Relaxed structures from a DFT study of interstitial H in amorphous In-Ga-Zn oxide (In:Ga:Zn = 2:1:3)

They can include metastable forms and reference structures, such as a clean host or a free molecule. Learned potentials proposed many of the starting structures, and made any amorphous part.

A periodic cell (Ga12HIn24O90Zn36, charge +1), relaxed in r2SCAN:
163
Lattice="12.6289 0 0 0 12.6289 0 0 0 12.6289" pbc="T T T"
O 8.291 2.699 0.143
O 4.566 0.985 0.165
Zn 4.32 5.466 0.369
O 10.266 4.872 0.511
Zn 11.81 11.904 0.56
O 5.547 4.052 0.72
O 0.21 6.919 0.697
O 0.599 3.637 0.845
O 7.587 7.218 0.776
O 8.721 10.37 0.768
O 0.694 0.507 0.927
Zn 11.823 8.667 1.056
Zn 8.984 1.334 1.24
In 6.642 11.26 1.16
Zn 8.811 5.828 1.553
Zn 1.437 2.19 1.845
In 1.381 5.53 1.804
O 2.03 10.166 1.785
In 11.388 3.647 1.89
Zn 4.503 0.985 2.056
O 4.705 6.28 2.139
In 5.972 7.849 2.15
Zn 1.74 12.05 2.158
O 6.19 2.025 2.338
O 10.992 11.691 2.344
O 8.13 12.557 2.348
Ga 9.284 11.061 2.411
Ga 6.146 3.91 2.453
O 6.855 9.652 2.513
O 10.001 2.281 2.723
O 5.405 12.006 2.811
O 2.779 1.143 2.854
O 7.792 4.648 2.89
O 11.719 8.785 2.939
O 9.547 6.836 2.994
O 2.487 4.157 3.086
O 12.321 5.108 3.107
Ga 2.453 8.882 3.054
O 0.05 2.375 3.224
Zn 11.433 6.797 3.25
O 2.104 7.06 3.185
O 4.256 9.024 3.446
In 11.482 0.732 3.499
O 0.6 12.089 3.74
In 6.771 0.729 3.947
In 3.716 5.753 3.95
Zn 8.957 3.359 4.012
O 5.078 4.072 4.005
O 9.135 10.302 4.046
Zn 12.48 10.307 3.981
Ga 4.787 10.755 4.002
O 6.582 7.563 4.138
Zn 3.764 2.617 4.158
Ga 7.598 9.23 4.27
In 0.894 3.855 4.54
In 8.241 6.227 4.526
O 1.487 9.24 4.601
Zn 10.476 8.65 4.676
In 2.07 0.386 4.914
O 3.299 11.356 4.855
O 4.946 1.288 5.075
O 7.571 2.466 5.104
O 11.692 6.949 5.245
O 6.15 10.12 5.156
O 9.566 4.683 5.342
Zn 5.019 8.278 5.29
O 10.877 0.482 5.443
O 8.768 8.133 5.41
O 2.223 2.388 5.457
In 1.058 7.353 5.483
O 1.969 5.458 5.597
O 7.825 12.4 5.577
Zn 6.085 3.75 5.684
O 11.463 10.031 5.667
Zn 9.937 11.367 5.712
O 4.443 6.472 5.853
O 12.075 3.385 5.961
Zn 11.285 5.202 6.08
O 7.048 5.383 6.05
In 2.114 10.321 6.376
Ga 8.069 1.342 6.526
Ga 11.33 1.838 6.637
O 1.14 12.15 6.594
O 3.886 9.127 6.735
H 4.458 9.899 6.939
Zn 8.585 4.643 7.047
In 6.914 10.946 7.013
Zn 6.237 6.799 7.083
In 4.755 1.171 7.153
In 3.482 5.163 7.238
O 9.037 10.512 7.22
O 9.613 1.98 7.258
Zn 1.592 2.43 7.331
O 4.94 3.511 7.282
O 1.141 8.523 7.257
Zn 8.823 8.47 7.355
Zn 11.908 9.348 7.442
O 4.902 11.597 7.417
O 6.796 8.633 7.504
O 6.791 1.08 7.848
O 11.794 5.662 7.915
O 8.838 6.478 7.925
O 12.529 1.67 8.101
O 3.011 1.361 8.265
O 1.964 4.113 8.271
O 8.097 3.787 8.646
Zn 2.839 8.601 8.572
O 2.313 10.72 8.646
In 0.654 12.22 8.648
O 10.622 8.366 8.654
O 5.814 5.985 8.789
Ga 10.469 6.537 8.801
O 2.853 6.659 8.813
O 11.912 10.667 8.901
In 0.889 5.845 9.042
Ga 4.074 11.125 9.012
Zn 9.035 2.201 9.086
Zn 9.321 10.993 9.052
O 7.203 10.934 9.175
In 6.093 3.839 9.268
Zn 6.457 9.093 9.387
Zn 7.747 6.276 9.526
Zn 3.124 2.79 9.578
O 4.503 9.369 9.616
O 9.216 0.31 9.798
Zn 12.499 2.838 9.818
In 6.81 0.186 9.941
Zn 4.284 6.087 10.071
O 4.717 12.355 10.181
O 4.253 4.132 10.286
O 6.527 2.155 10.435
O 10.544 2.672 10.43
O 9.98 5.805 10.435
O 0.194 7.422 10.433
O 12.428 0.297 10.524
In 11.572 9.284 10.488
O 0.128 4.674 10.64
O 7.437 7.966 10.632
Ga 10.71 0.846 10.813
O 1.637 2.356 10.79
O 9.649 10.235 10.807
O 7.317 4.962 10.97
In 9.133 4.032 11.417
Zn 4.45 8.913 11.571
Zn 1.334 0.714 11.716
O 4.804 6.98 11.731
Zn 1.584 3.971 11.797
In 11.543 6.118 11.803
O 2.535 8.798 11.787
Zn 6.644 6.47 11.891
Zn 1.613 7.187 11.866
O 2.455 11.744 11.882
Zn 8.925 11.7 11.879
Ga 4.282 12.032 11.925
In 8.716 8.677 12.114
O 7.164 12.507 12.12
O 10.668 8.063 12.207
O 12.493 10.179 12.423
In 6.267 2.245 12.481
O 2.455 5.526 12.548
Ga 1.732 10.197 12.549
O 10.298 0.363 12.55
O 5.051 10.472 12.614

A periodic cell (Ga12HIn24O90Zn36, charge +1), relaxed in HSE06:
163
Lattice="12.6289 0 0 0 12.6289 0 0 0 12.6289" pbc="T T T"
O 8.27 2.685 0.125
O 4.594 0.978 0.161
Zn 4.316 5.489 0.386
O 10.267 4.861 0.51
Zn 11.803 11.909 0.572
O 5.528 4.05 0.738
O 0.189 6.896 0.701
O 7.595 7.222 0.774
O 8.719 10.361 0.776
O 0.7 0.497 0.915
O 0.593 3.632 0.86
Zn 11.829 8.662 1.049
Zn 8.976 1.342 1.243
In 6.637 11.254 1.16
Zn 8.809 5.825 1.562
In 1.374 5.524 1.81
O 2.026 10.162 1.793
Zn 1.421 2.17 1.853
In 11.392 3.65 1.895
Zn 4.514 0.975 2.05
O 4.712 6.303 2.151
In 6.005 7.837 2.159
Zn 1.738 12.049 2.163
O 10.966 11.727 2.344
O 8.112 12.559 2.343
O 6.181 2.028 2.365
Ga 9.271 11.075 2.413
Ga 6.139 3.904 2.464
O 6.852 9.649 2.508
O 10.004 2.299 2.717
O 5.412 12.001 2.818
O 2.788 1.14 2.853
O 7.777 4.653 2.896
O 11.713 8.789 2.936
O 9.553 6.817 3.003
O 2.474 4.174 3.098
O 12.322 5.097 3.106
Ga 2.461 8.877 3.053
O 0.039 2.369 3.227
O 2.112 7.059 3.17
Zn 11.44 6.793 3.252
In 11.474 0.738 3.506
O 4.254 9.035 3.455
O 0.59 12.091 3.736
In 3.71 5.755 3.94
In 6.761 0.733 3.955
Zn 8.947 3.372 4.017
O 5.058 4.075 4.003
O 9.127 10.314 4.043
Zn 12.494 10.295 3.998
Ga 4.785 10.76 4.008
O 6.598 7.571 4.139
Zn 3.759 2.607 4.17
Ga 7.596 9.24 4.269
In 0.891 3.851 4.535
In 8.25 6.239 4.531
O 1.5 9.23 4.603
Zn 10.476 8.658 4.661
In 2.053 0.375 4.91
O 3.299 11.367 4.86
O 4.951 1.292 5.087
O 7.568 2.469 5.108
O 11.711 6.953 5.237
O 6.152 10.124 5.153
O 9.564 4.697 5.347
Zn 5.01 8.28 5.275
O 10.88 0.484 5.439
O 2.201 2.369 5.44
O 8.774 8.142 5.4
In 1.062 7.357 5.49
O 1.956 5.465 5.596
O 7.795 12.41 5.587
Zn 6.079 3.767 5.677
O 11.463 10.024 5.673
Zn 9.945 11.36 5.718
O 4.427 6.475 5.842
O 12.068 3.387 5.944
O 7.049 5.398 6.037
Zn 11.292 5.21 6.08
In 2.127 10.322 6.373
Ga 8.054 1.348 6.53
Ga 11.329 1.844 6.628
O 1.144 12.135 6.588
O 3.894 9.144 6.731
H 4.462 9.915 6.929
Zn 8.575 4.665 7.049
In 6.915 10.936 7.009
In 4.772 1.165 7.149
Zn 6.231 6.79 7.094
O 9.612 1.962 7.25
In 3.461 5.159 7.218
O 1.16 8.536 7.242
O 9.029 10.517 7.225
Zn 1.608 2.418 7.327
O 4.932 3.545 7.274
Zn 8.82 8.467 7.345
O 4.918 11.593 7.417
O 6.797 8.633 7.502
Zn 11.92 9.346 7.453
O 6.783 1.104 7.856
O 11.813 5.688 7.913
O 8.858 6.483 7.934
O 12.538 1.66 8.075
O 3.045 1.375 8.246
O 1.963 4.11 8.262
Zn 2.852 8.59 8.549
O 8.084 3.782 8.634
O 2.323 10.74 8.632
In 0.646 12.207 8.63
O 10.633 8.368 8.662
O 5.849 5.99 8.809
Ga 10.486 6.543 8.806
O 2.848 6.641 8.8
O 11.954 10.647 8.928
Ga 4.082 11.119 9.004
Zn 9.044 2.207 9.073
In 0.892 5.818 9.054
Zn 9.282 10.995 9.066
O 7.189 10.947 9.166
In 6.098 3.841 9.258
Zn 6.459 9.092 9.384
Zn 7.771 6.268 9.538
Zn 3.129 2.794 9.575
O 4.5 9.365 9.616
O 9.207 0.309 9.798
Zn 12.511 2.792 9.835
In 6.799 0.189 9.95
Zn 4.297 6.081 10.057
O 4.719 12.338 10.181
O 4.273 4.131 10.267
O 6.5 2.152 10.431
O 10.527 2.669 10.434
O 9.996 5.791 10.43
O 0.19 7.402 10.438
O 12.425 0.355 10.485
In 11.565 9.272 10.49
O 0.124 4.659 10.64
O 7.454 7.977 10.639
Ga 10.693 0.845 10.808
O 1.661 2.357 10.803
O 9.652 10.227 10.809
O 7.341 4.96 10.986
In 9.14 4.029 11.434
Zn 4.432 8.91 11.573
Zn 1.335 0.699 11.702
O 4.809 6.974 11.727
Zn 1.564 3.97 11.813
In 11.539 6.112 11.799
O 2.525 8.791 11.817
Zn 6.655 6.488 11.877
Zn 1.598 7.184 11.88
O 2.467 11.74 11.892
Zn 8.921 11.69 11.886
Ga 4.295 12.027 11.924
In 8.725 8.681 12.119
O 7.156 12.468 12.105
O 10.668 8.059 12.196
O 12.496 10.181 12.425
O 10.294 0.356 12.537
In 6.246 2.281 12.462
O 2.447 5.524 12.569
Ga 1.732 10.201 12.558
O 5.049 10.471 12.619

A periodic cell (Ga12In24O90Zn36), relaxed in r2SCAN:
162
Lattice="12.6289 0 0 0 12.6289 0 0 0 12.6289" pbc="T T T"
O 4.593 0.993 0.146
O 8.318 2.717 0.141
Zn 4.336 5.489 0.371
O 10.277 4.898 0.504
Zn 11.823 11.937 0.556
O 5.55 4.061 0.708
O 0.219 6.948 0.705
O 0.611 3.677 0.847
O 7.595 7.257 0.793
O 8.741 10.402 0.762
O 0.698 0.549 0.926
Zn 11.837 8.703 1.067
In 6.661 11.279 1.149
Zn 9.014 1.35 1.231
Zn 8.821 5.859 1.548
Zn 1.444 2.225 1.844
In 1.405 5.569 1.81
O 2.015 10.203 1.81
In 11.4 3.687 1.892
Zn 4.516 1 2.038
O 4.749 6.264 2.15
In 5.957 7.879 2.189
Zn 1.747 12.089 2.161
O 6.201 2.05 2.325
O 10.989 11.747 2.329
O 8.143 12.586 2.343
Ga 6.149 3.941 2.443
Ga 9.296 11.09 2.41
O 6.883 9.669 2.508
O 10.016 2.312 2.715
O 2.794 1.18 2.839
O 5.429 12.028 2.793
O 7.799 4.675 2.882
O 9.575 6.841 2.996
O 11.736 8.832 2.951
O 2.503 4.191 3.088
O 12.339 5.143 3.107
Ga 2.465 8.919 3.076
O 0.057 2.413 3.226
O 2.14 7.091 3.176
Zn 11.464 6.84 3.262
O 4.279 9.042 3.406
In 11.488 0.767 3.504
O 0.6 12.135 3.737
In 6.775 0.754 3.943
Zn 8.969 3.389 4.003
O 5.09 4.089 3.996
In 3.742 5.791 3.968
O 9.143 10.329 4.042
Zn 12.523 10.342 4.043
Ga 4.816 10.759 3.975
Zn 3.767 2.642 4.137
O 6.578 7.588 4.178
Ga 7.613 9.241 4.269
In 0.91 3.895 4.538
In 8.254 6.247 4.527
O 1.508 9.28 4.626
Zn 10.502 8.685 4.679
O 3.326 11.395 4.784
In 2.083 0.403 4.917
O 4.966 1.344 5.072
O 7.593 2.485 5.084
O 6.175 10.147 5.131
O 11.735 6.984 5.248
O 9.602 4.705 5.331
O 10.866 0.516 5.446
O 2.229 2.413 5.444
O 8.797 8.148 5.398
Zn 5.017 8.348 5.437
In 1.102 7.412 5.547
O 1.989 5.496 5.597
O 7.813 12.421 5.59
Zn 6.093 3.762 5.667
O 11.45 10.074 5.68
Zn 9.913 11.393 5.712
O 4.521 6.405 5.869
O 12.103 3.414 5.971
Zn 11.315 5.242 6.073
O 7.101 5.36 6.057
In 2.293 10.346 6.408
Ga 8.079 1.365 6.517
Ga 11.331 1.873 6.637
O 1.183 12.124 6.573
O 3.802 9.006 6.729
In 6.856 10.916 7.003
Zn 8.639 4.639 7.055
Zn 6.257 6.768 7.079
In 4.774 1.234 7.159
O 9.61 2.056 7.242
In 3.486 5.161 7.238
O 9.007 10.521 7.205
Zn 1.582 2.458 7.316
O 4.967 3.528 7.291
O 1.104 8.509 7.331
Zn 8.838 8.484 7.346
Zn 11.949 9.39 7.448
O 4.934 11.731 7.41
O 6.811 8.618 7.485
O 6.828 1.208 7.873
O 11.796 5.674 7.924
O 8.86 6.497 7.918
O 12.53 1.679 8.092
O 3.003 1.409 8.249
O 1.947 4.134 8.268
Zn 3.003 8.518 8.435
In 0.698 12.227 8.632
O 8.158 3.856 8.705
O 10.631 8.397 8.659
O 2.334 10.781 8.665
O 5.856 5.985 8.807
O 2.889 6.617 8.839
Ga 10.482 6.57 8.801
O 11.896 10.718 8.9
Ga 4.115 11.105 8.945
In 0.897 5.902 9.033
Zn 9.323 11.001 9.031
Zn 9.018 2.204 9.082
O 7.199 10.941 9.161
In 6.125 3.838 9.262
Zn 6.476 9.079 9.371
Zn 7.781 6.266 9.535
Zn 3.119 2.817 9.571
O 4.536 9.368 9.611
O 9.238 0.321 9.774
Zn 12.514 2.876 9.803
In 6.803 0.195 9.92
Zn 4.324 6.072 10.088
O 4.726 12.338 10.161
O 4.286 4.119 10.285
O 6.575 2.167 10.44
O 10.565 2.687 10.415
O 9.99 5.838 10.438
O 0.202 7.456 10.447
O 12.457 0.31 10.514
In 11.584 9.319 10.481
O 0.139 4.715 10.633
O 7.464 7.974 10.63
Ga 10.739 0.859 10.782
O 1.638 2.389 10.794
O 9.65 10.253 10.796
O 7.331 4.978 11.004
In 9.153 4.045 11.401
Zn 4.464 8.931 11.557
Zn 1.347 0.737 11.712
O 4.825 6.995 11.735
Zn 1.586 4.007 11.795
In 11.552 6.153 11.808
Zn 6.668 6.499 11.904
Zn 1.622 7.217 11.865
O 2.567 8.811 11.867
Zn 8.941 11.727 11.86
O 2.469 11.774 11.919
Ga 4.299 12.038 11.904
In 8.726 8.703 12.117
O 7.179 12.522 12.103
O 10.681 8.097 12.217
O 12.506 10.208 12.423
O 10.315 0.388 12.523
In 6.293 2.259 12.483
O 2.47 5.554 12.546
Ga 1.745 10.223 12.573
O 5.072 10.487 12.607

A periodic cell (Ga12HIn24O90Zn36, net moment 1 μB), relaxed in r2SCAN:
163
Lattice="12.6289 0 0 0 12.6289 0 0 0 12.6289" pbc="T T T"
O 4.557 1.183 0.023
O 8.339 2.756 0.106
O 5.085 7.639 0.128
O 10.315 4.907 0.479
Zn 4.347 5.653 0.457
Zn 11.79 11.938 0.518
O 5.585 4.187 0.619
O 0.245 6.977 0.674
O 0.629 3.717 0.77
O 7.735 7.217 0.771
O 8.652 10.396 0.761
O 0.655 0.559 0.866
Zn 11.85 8.728 1.069
In 6.635 11.366 1.07
Zn 9.021 1.382 1.191
Zn 8.915 5.882 1.577
O 2.037 10.186 1.733
Zn 1.432 2.241 1.753
In 11.405 3.689 1.849
In 1.417 5.571 1.752
Zn 4.495 1.126 1.923
In 5.919 7.877 2.071
Zn 1.713 12.07 2.074
O 8.111 0.016 2.3
O 6.13 2.2 2.284
O 4.967 5.995 2.317
O 10.933 11.773 2.277
Ga 6.052 4.167 2.431
Ga 9.236 11.138 2.391
O 6.639 9.818 2.561
O 2.766 1.176 2.721
O 10.008 2.327 2.692
O 5.397 12.143 2.665
O 7.804 4.707 2.877
O 2.498 4.17 3.023
O 9.694 6.845 3.042
Ga 2.433 8.922 3.05
O 11.798 8.855 2.958
O 0.048 2.411 3.143
O 12.366 5.13 3.061
O 2.197 7.078 3.072
Zn 11.6 6.859 3.307
O 4.257 8.913 3.365
In 11.494 0.763 3.458
Ga 4.978 10.643 3.68
O 0.605 12.122 3.687
In 6.671 0.834 3.867
Zn 8.921 3.387 3.969
In 3.713 5.756 3.986
O 6.664 7.573 4.02
O 9.096 10.304 3.994
Zn 3.732 2.66 4.089
O 5.057 4.046 4.067
Zn 12.585 10.34 4.135
Ga 7.581 9.213 4.263
In 0.894 3.893 4.474
In 8.281 6.241 4.492
O 3.445 11.344 4.499
Zn 10.475 8.665 4.579
O 1.557 9.302 4.653
In 2.194 0.39 4.755
O 4.817 1.263 5.035
O 7.538 2.475 5.067
O 6.075 10.024 5.14
O 9.608 4.685 5.32
O 11.889 6.958 5.27
O 10.861 0.456 5.396
O 2.184 2.398 5.366
O 8.8 8.146 5.407
Zn 4.909 8.309 5.385
O 2.047 5.49 5.535
O 7.65 12.4 5.51
Zn 6.092 3.792 5.675
In 1.264 7.477 5.651
O 11.438 9.988 5.694
Zn 9.943 11.335 5.703
O 12.093 3.377 5.919
O 4.587 6.373 5.859
Zn 11.336 5.247 6.045
O 7.118 5.37 6.039
In 2.76 10.556 6.327
Ga 7.985 1.309 6.472
O 1.387 12.117 6.483
Ga 11.27 1.847 6.574
O 3.402 8.649 6.593
In 6.779 10.926 6.941
Zn 8.652 4.658 7.037
In 4.66 1.19 7.113
Zn 6.265 6.772 7.055
O 9.538 1.965 7.184
Zn 1.48 2.479 7.209
In 3.463 5.152 7.207
O 8.942 10.553 7.165
O 4.931 3.483 7.259
Zn 8.8 8.499 7.338
O 4.697 11.556 7.304
Zn 11.93 9.218 7.43
O 6.75 8.628 7.475
O 0.863 7.96 7.648
O 6.696 1.106 7.81
O 8.732 6.512 7.945
O 12.471 1.636 8.02
O 11.598 5.479 7.973
O 2.88 1.36 8.174
O 1.865 4.157 8.184
Zn 2.75 8.543 8.5
In 0.688 12.183 8.502
O 10.537 8.363 8.646
O 2.327 10.633 8.605
O 8.163 3.846 8.674
O 5.794 5.922 8.756
Ga 10.37 6.534 8.797
O 11.944 10.633 8.794
In 0.783 6.078 8.877
O 2.89 6.597 8.882
Zn 9.044 2.209 9.044
Zn 9.24 11.011 8.995
Ga 4.083 11.055 9.014
O 7.1 10.97 9.087
In 6.119 3.772 9.157
Zn 6.45 9.09 9.357
Zn 2.969 2.765 9.478
Zn 7.669 6.301 9.555
O 4.525 9.345 9.649
O 9.23 0.318 9.717
Zn 12.457 3.039 9.689
In 6.8 0.22 9.911
Zn 4.229 5.865 9.984
O 4.682 12.419 10.068
O 4.255 3.947 10.165
O 12.427 0.193 10.423
O 6.672 2.203 10.404
O 10.572 2.698 10.358
O 9.942 5.878 10.476
O 0.15 7.529 10.45
In 11.563 9.346 10.451
O 0.16 4.836 10.554
Ga 10.756 0.858 10.703
O 1.511 2.435 10.731
O 7.351 7.984 10.664
O 9.604 10.249 10.749
O 7.299 5.042 11.016
In 9.145 4.089 11.379
H 5.044 5.975 11.368
Zn 1.236 0.765 11.629
Zn 4.466 9.079 11.624
Zn 1.577 4.087 11.707
O 2.54 8.878 11.683
In 11.553 6.201 11.786
Zn 1.605 7.276 11.816
Zn 8.952 11.724 11.843
O 2.421 11.838 11.83
Ga 4.228 12.217 11.838
Zn 6.576 6.538 11.982
O 7.206 12.554 12.034
In 8.715 8.681 12.102
O 10.681 8.143 12.226
In 6.299 2.406 12.438
O 12.498 10.23 12.394
O 10.31 0.406 12.453
O 2.532 5.629 12.474
Ga 1.74 10.258 12.493
O 4.986 10.708 12.577

A periodic cell (Ga12HIn24O90Zn36, net moment 1 μB), relaxed in HSE06:
163
Lattice="12.6289 0 0 0 12.6289 0 0 0 12.6289" pbc="T T T"
O 4.594 1.045 0.071
O 8.33 2.705 0.097
O 10.287 4.92 0.466
Zn 11.818 11.941 0.496
O 0.191 7.015 0.628
O 5.672 4.157 0.711
O 8.677 10.354 0.729
O 0.682 0.588 0.816
O 0.617 3.776 0.785
O 7.491 7.154 0.77
Zn 11.775 8.743 1.046
Zn 3.912 4.829 1.111
In 6.668 11.283 1.077
Zn 9.098 1.353 1.178
Zn 8.902 5.944 1.543
Zn 1.427 2.259 1.706
O 1.944 10.23 1.744
In 11.432 3.728 1.835
In 1.349 5.731 1.782
Zn 4.512 0.979 1.965
Zn 1.703 12.116 2.052
O 6.202 2.068 2.242
O 4.716 6.298 2.152
In 5.937 7.908 2.191
O 10.945 11.797 2.252
O 8.158 12.601 2.257
Ga 9.274 11.089 2.365
Ga 6.3 3.913 2.48
O 6.788 9.754 2.551
O 2.799 1.245 2.736
O 10.076 2.339 2.667
O 5.478 12.073 2.7
O 2.68 4.323 2.771
O 7.915 4.673 2.859
O 11.768 8.868 2.946
O 9.666 6.865 3.016
Ga 2.439 8.995 3.048
O 12.386 5.147 3.079
O 0.114 2.437 3.157
O 2.118 7.171 3.2
O 4.261 9.08 3.156
Zn 11.556 6.871 3.336
In 11.505 0.796 3.435
O 0.592 12.157 3.656
In 6.807 0.774 3.839
Ga 4.929 10.677 3.78
O 5.131 4.122 3.937
Zn 9.071 3.414 4.016
In 3.821 5.906 4.016
O 9.129 10.296 3.985
Zn 3.839 2.663 4.075
O 6.684 7.565 4.093
Zn 12.571 10.357 4.105
Ga 7.6 9.219 4.29
In 0.98 3.929 4.437
In 8.315 6.25 4.507
Zn 10.486 8.725 4.592
O 3.453 11.492 4.559
In 2.095 0.463 4.741
O 1.576 9.396 4.662
O 5.043 1.402 5.037
O 7.632 2.481 4.993
O 6.124 10.116 5.163
O 2.283 2.461 5.319
O 9.675 4.732 5.344
O 11.928 6.983 5.26
O 10.913 0.504 5.377
O 8.833 8.14 5.412
O 7.855 12.44 5.437
O 2.13 5.49 5.454
Zn 6.085 3.708 5.634
In 1.305 7.496 5.564
O 11.447 10.04 5.694
Zn 9.935 11.37 5.683
O 12.194 3.409 5.896
O 4.618 6.411 5.93
O 7.161 5.263 5.96
Zn 5.157 8.425 5.962
Zn 11.407 5.268 6.058
In 2.686 10.62 6.303
Ga 8.084 1.365 6.419
Ga 11.352 1.888 6.545
O 1.351 12.206 6.48
O 3.376 8.739 6.588
In 6.815 11.193 6.916
In 4.706 1.253 7.093
O 9.617 2.028 7.145
Zn 8.662 4.621 7.052
Zn 6.401 6.537 7.148
O 8.896 10.552 7.135
Zn 1.554 2.509 7.214
O 4.983 3.51 7.28
In 3.499 5.197 7.254
Zn 8.732 8.501 7.325
O 4.681 11.62 7.272
O 6.632 8.518 7.365
Zn 11.912 9.185 7.412
O 0.862 7.943 7.575
O 6.774 0.907 7.687
O 12.514 1.665 8.01
O 11.556 5.505 7.989
O 8.601 6.491 8.01
O 2.977 1.463 8.173
O 1.876 4.21 8.163
Zn 2.729 8.541 8.454
In 0.602 12.171 8.474
O 8.093 3.725 8.616
O 10.48 8.344 8.599
O 2.265 10.702 8.566
In 0.765 6.1 8.845
Ga 10.28 6.524 8.78
O 11.869 10.624 8.774
O 5.792 5.923 8.86
O 2.862 6.621 8.913
Ga 4.028 11.101 8.95
Zn 9.092 2.183 9.005
O 7.091 10.961 9.029
Zn 9.267 10.991 8.962
Zn 6.393 9.111 9.227
In 6.109 3.823 9.266
Zn 3.027 2.852 9.513
O 4.455 9.371 9.532
O 9.241 0.31 9.696
Zn 12.486 3.045 9.689
Zn 7.597 6.392 9.759
In 6.799 0.169 9.893
Zn 4.247 5.977 10.104
O 4.694 12.349 10.089
O 4.262 4.045 10.292
O 12.441 0.198 10.398
O 6.536 2.118 10.381
O 10.582 2.686 10.357
O 0.099 7.564 10.431
In 11.495 9.341 10.435
O 0.144 4.879 10.546
O 9.88 5.865 10.466
O 7.29 8.12 10.603
Ga 10.765 0.843 10.685
O 1.532 2.464 10.734
O 9.582 10.231 10.722
O 7.293 4.912 11.022
In 9.165 4.044 11.38
Zn 4.495 9.006 11.468
Zn 1.295 0.746 11.571
Zn 1.537 4.131 11.716
In 11.495 6.219 11.752
O 4.81 6.993 11.764
Zn 1.546 7.271 11.772
Zn 8.956 11.689 11.832
O 2.449 11.782 11.846
Ga 4.269 12.086 11.846
O 2.607 8.8 11.864
O 7.189 12.519 12.036
In 8.591 8.629 12.076
O 10.562 8.111 12.241
H 4.031 6.749 12.296
O 10.317 0.376 12.421
In 6.343 2.212 12.433
Zn 6.388 5.85 12.409
O 12.485 10.206 12.358
Ga 1.728 10.22 12.508
O 5.072 10.55 12.53
O 2.556 5.625 12.554

A periodic cell (Ga12HIn24O90Zn36, charge -1), relaxed in r2SCAN:
163
Lattice="12.6289 0 0 0 12.6289 0 0 0 12.6289" pbc="T T T"
O 8.115 2.744 0.046
O 5.09 7.765 0.248
O 10.306 4.852 0.465
Zn 4.323 5.829 0.509
Zn 11.762 11.947 0.556
O 5.445 4.245 0.668
O 0.224 6.952 0.697
O 7.742 7.181 0.737
O 0.634 3.708 0.809
O 8.668 10.321 0.799
O 0.613 0.58 0.908
Zn 8.85 1.418 1.139
Zn 11.839 8.712 1.084
In 6.608 11.346 1.085
Zn 8.899 5.872 1.561
O 1.961 10.193 1.746
Zn 1.448 2.256 1.814
In 1.445 5.575 1.79
Zn 4.559 1.193 1.852
In 11.423 3.696 1.892
In 5.908 7.94 2.133
Zn 1.733 12.093 2.075
O 10.918 11.754 2.312
O 8.095 12.627 2.271
O 6.084 2.254 2.422
O 4.987 6.028 2.384
Ga 9.215 11.116 2.41
Ga 6.014 4.19 2.45
O 9.993 2.309 2.62
O 2.808 1.169 2.698
O 6.682 9.891 2.651
O 5.367 12.158 2.669
O 7.801 4.692 2.853
O 9.767 6.773 3.011
O 11.82 8.861 2.977
O 2.522 4.189 3.067
O 12.401 5.125 3.103
O 2.206 7.094 3.102
Ga 2.454 8.938 3.058
O 0.051 2.419 3.202
O 4.264 8.995 3.245
Zn 11.657 6.872 3.316
In 11.487 0.765 3.452
Ga 4.997 10.638 3.719
O 0.616 12.132 3.695
In 6.679 0.819 3.852
Zn 8.92 3.376 3.906
O 6.803 7.572 3.967
O 9.141 10.265 4.013
Zn 3.786 2.647 4.097
O 5.042 4.09 4.126
In 3.766 5.838 4.066
Zn 12.61 10.343 4.144
Ga 7.607 9.209 4.313
In 0.963 3.904 4.519
In 8.336 6.221 4.458
Zn 10.525 8.66 4.623
O 3.472 11.345 4.575
O 1.589 9.308 4.687
In 2.208 0.381 4.765
O 4.864 1.235 5.052
O 7.608 2.442 5.059
O 6.106 10.034 5.232
O 9.694 4.656 5.261
O 11.941 6.989 5.286
O 10.871 0.499 5.411
O 2.231 2.375 5.391
O 8.859 8.105 5.439
O 7.822 12.379 5.393
O 2.115 5.517 5.616
Zn 6.124 3.682 5.651
In 1.321 7.494 5.726
O 11.459 10.021 5.718
Zn 9.933 11.34 5.677
O 4.66 6.47 5.9
O 12.172 3.406 5.979
O 7.197 5.245 5.973
Zn 11.393 5.266 6.016
Zn 5.097 8.435 6.028
Ga 8.108 1.265 6.415
In 2.718 10.544 6.367
O 1.365 12.114 6.502
Ga 11.318 1.876 6.6
O 3.324 8.647 6.761
Zn 8.754 4.562 6.96
In 6.815 11.14 6.952
In 4.66 1.124 7.119
Zn 6.44 6.543 7.124
O 9.578 1.984 7.228
O 4.998 3.303 7.231
O 8.919 10.532 7.153
Zn 1.57 2.509 7.26
In 3.612 5.256 7.313
Zn 8.743 8.495 7.339
O 4.66 11.508 7.328
O 6.633 8.467 7.444
Zn 11.925 9.227 7.451
O 6.777 0.784 7.677
O 0.829 7.954 7.712
O 12.518 1.662 8.046
O 11.601 5.478 7.965
O 8.681 6.494 7.951
O 2.892 1.306 8.22
O 2.047 4.147 8.251
In 0.686 12.193 8.531
O 8.192 3.875 8.61
O 5.464 5.687 8.578
O 10.504 8.36 8.632
Zn 2.685 8.533 8.677
O 2.287 10.656 8.684
Ga 10.369 6.535 8.764
O 11.907 10.643 8.83
In 0.793 6.021 8.902
In 6.148 3.713 9.018
Zn 9.289 10.939 8.989
Ga 4.06 11.044 9.049
Zn 8.937 2.172 9.088
O 2.833 6.588 9.077
O 7.096 10.845 9.071
Zn 6.394 9.001 9.328
Zn 3.07 2.675 9.563
O 9.241 0.242 9.677
Zn 12.444 2.952 9.734
Zn 7.853 6.179 9.674
O 4.501 9.346 9.7
In 6.849 0.073 9.954
Zn 4.17 5.659 10.138
O 4.703 12.416 10.073
O 6.867 2.112 10.194
O 12.416 0.245 10.431
O 10.516 2.66 10.377
O 4.469 3.681 10.373
O 9.886 5.859 10.451
O 0.107 7.484 10.469
In 11.564 9.314 10.475
O 0.106 4.778 10.562
O 7.362 7.902 10.609
Ga 10.707 0.816 10.705
O 1.539 2.438 10.762
O 9.6 10.174 10.753
O 7.225 4.929 11.013
In 9.127 4.026 11.422
H 4.89 6.28 11.358
Zn 1.2 0.792 11.681
Zn 1.544 4.09 11.739
O 2.477 8.907 11.65
Zn 4.424 9.095 11.687
In 11.526 6.171 11.796
Zn 1.59 7.273 11.827
Ga 4.218 12.265 11.846
Zn 9.008 11.617 11.904
O 2.404 11.882 11.874
In 6.059 2.774 12.034
Zn 6.512 6.556 11.958
O 7.249 12.366 11.993
In 8.695 8.624 12.104
O 10.672 8.106 12.243
O 12.464 10.241 12.398
O 10.273 0.396 12.462
O 2.501 5.634 12.496
Ga 1.712 10.282 12.506
O 4.613 1.26 12.576
O 4.915 10.757 12.619
